Relaxed structures: Mg2Ni3As

Films of Mg2Ni3As with (10-10) faces were cut to different thicknesses. Each has the bulk's composition, and bare surfaces. Indices refer to the conventional cell of the ordered crystal (P63/mmc). The in-plane lattice was held at the bulk's, and all atoms relaxed.

Mg2Ni3As (P63/mmc), relaxed in PBEsol:
{"group": "P6_3/mmc", "cell": {"a": 4.967, "c": 7.456}, "sites": [["As", "2a", 0, 0, 0], ["Mg", "4f", "1/3", "2/3", 0.0635], ["Ni", "6h", 0.1712, 0.3424, 0.75]]}

The (10-10) surface of Mg2Ni3As (P63/mmc), 4.3 Å film, relaxed in r2SCAN:
12
Lattice="4.9774 0 0 0 7.4785 0 0 0 15.9464" pbc="T T F"
Mg 0 0.38 6.501
Ni 2.489 1.87 6.496
Mg 0 3.359 6.501
Ni 1.167 5.609 7.438
Ni 3.81 5.609 7.438
As 2.489 0 7.973
As 2.489 3.739 7.973
Ni 1.167 1.87 8.509
Ni 3.81 1.87 8.509
Mg 0 4.12 9.446
Mg 0 7.098 9.446
Ni 2.489 5.609 9.45

The (10-10) surface of Mg2Ni3As (P63/mmc), 4.3 Å film, relaxed in PBEsol:
12
Lattice="4.9671 0 0 0 7.4559 0 0 0 15.9464" pbc="T T F"
Mg 0 0.373 6.493
Ni 2.484 1.864 6.494
Mg 0 3.355 6.493
Ni 1.165 5.592 7.439
Ni 3.802 5.592 7.439
As 2.484 0 7.973
As 2.484 3.728 7.973
Ni 1.165 1.864 8.507
Ni 3.802 1.864 8.507
Mg 0 4.101 9.454
Ni 2.484 5.592 9.453
Mg 0 7.083 9.454

The (10-10) surface of Mg2Ni3As (P63/mmc), 8.6 Å film, relaxed in r2SCAN:
24
Lattice="4.9774 0 0 0 7.4785 0 0 0 20.2484" pbc="T T F"
Mg 0 0.385 6.494
Ni 2.489 1.87 6.53
Mg 0 3.354 6.494
Ni 1.175 5.609 7.419
Ni 3.802 5.609 7.419
As 2.489 3.742 7.797
As 2.489 7.476 7.797
Ni 1.216 1.87 8.703
Ni 3.762 1.87 8.703
Mg 0 4.21 9.437
Mg 0 7.008 9.437
Ni 2.489 5.609 9.5
Ni 0 1.87 10.748
Mg 2.489 0.47 10.812
Mg 2.489 3.269 10.812
Ni 1.273 5.609 11.546
Ni 3.705 5.609 11.546
As 0 0.003 12.452
As 0 3.737 12.452
Ni 1.313 1.87 12.83
Ni 3.664 1.87 12.83
Ni 0 5.609 13.718
Mg 2.489 4.124 13.754
Mg 2.489 7.094 13.754

The (10-10) surface of Mg2Ni3As (P63/mmc), 8.6 Å film, relaxed in PBEsol:
24
Lattice="4.9671 0 0 0 7.4559 0 0 0 20.2484" pbc="T T F"
Mg 0 0.381 6.49
Ni 2.484 1.864 6.537
Mg 0 3.347 6.49
Ni 1.175 5.592 7.416
Ni 3.792 5.592 7.416
As 2.484 3.731 7.812
As 2.484 7.453 7.812
Ni 1.213 1.864 8.705
Ni 3.754 1.864 8.705
Mg 0 4.196 9.434
Mg 0 6.988 9.434
Ni 2.484 5.592 9.5
Ni 0 1.864 10.749
Mg 2.484 0.468 10.814
Mg 2.484 3.26 10.814
Ni 1.271 5.592 11.543
Ni 3.697 5.592 11.543
As 0 0.003 12.436
As 0 3.725 12.436
Ni 1.309 1.864 12.832
Ni 3.658 1.864 12.832
Ni 0 5.592 13.712
Mg 2.484 4.109 13.758
Mg 2.484 7.075 13.758

The (10-10) surface of Mg2Ni3As (P63/mmc), 12.9 Å film, relaxed in r2SCAN:
36
Lattice="4.9774 0 0 0 7.4785 0 0 0 24.5504" pbc="T T F"
Mg 0 0.389 6.481
Ni 2.489 1.87 6.539
Mg 0 3.351 6.481
Ni 1.178 5.609 7.409
Ni 3.8 5.609 7.409
As 2.489 3.745 7.793
As 2.489 7.473 7.793
Ni 1.223 1.87 8.718
Ni 3.754 1.87 8.718
Mg 0 4.205 9.404
Mg 0 7.013 9.404
Ni 2.489 5.609 9.495
Mg 2.489 0.474 10.819
Ni 0 1.87 10.78
Mg 2.489 3.266 10.819
Ni 1.28 5.609 11.562
Ni 3.697 5.609 11.562
As 0 0 12.275
As 0 3.739 12.275
Ni 1.28 1.87 12.989
Ni 3.697 1.87 12.989
Mg 2.489 4.213 13.731
Mg 2.489 7.005 13.731
Ni 0 5.609 13.77
Mg 0 0.466 15.146
Ni 2.489 1.87 15.055
Mg 0 3.273 15.146
Ni 1.223 5.609 15.832
Ni 3.754 5.609 15.832
As 2.489 0.006 16.758
As 2.489 3.733 16.758
Ni 1.178 1.87 17.141
Ni 3.8 1.87 17.141
Ni 2.489 5.609 18.011
Mg 0 4.128 18.069
Mg 0 7.09 18.069

The (10-10) surface of Mg2Ni3As (P63/mmc), 12.9 Å film, relaxed in PBEsol:
36
Lattice="4.9671 0 0 0 7.4559 0 0 0 24.5504" pbc="T T F"
Mg 0 0.383 6.481
Ni 2.484 1.864 6.55
Mg 0 3.345 6.481
Ni 1.177 5.592 7.41
Ni 3.79 5.592 7.41
As 2.484 3.734 7.813
As 2.484 7.45 7.813
Ni 1.22 1.864 8.726
Ni 3.747 1.864 8.726
Mg 0 4.192 9.407
Mg 0 6.992 9.407
Ni 2.484 5.592 9.5
Mg 2.484 0.472 10.822
Ni 0 1.864 10.785
Mg 2.484 3.256 10.822
Ni 1.278 5.592 11.563
Ni 3.689 5.592 11.563
As 0 0 12.275
As 0 3.728 12.275
Ni 1.278 1.864 12.987
Ni 3.689 1.864 12.987
Mg 2.484 4.2 13.729
Mg 2.484 6.984 13.729
Ni 0 5.592 13.765
Mg 0 0.464 15.144
Ni 2.484 1.864 15.051
Mg 0 3.264 15.144
Ni 1.22 5.592 15.825
Ni 3.747 5.592 15.825
As 2.484 0.006 16.737
As 2.484 3.722 16.737
Ni 1.177 1.864 17.14
Ni 3.79 1.864 17.14
Ni 2.484 5.592 18.001
Mg 0 4.111 18.069
Mg 0 7.073 18.069
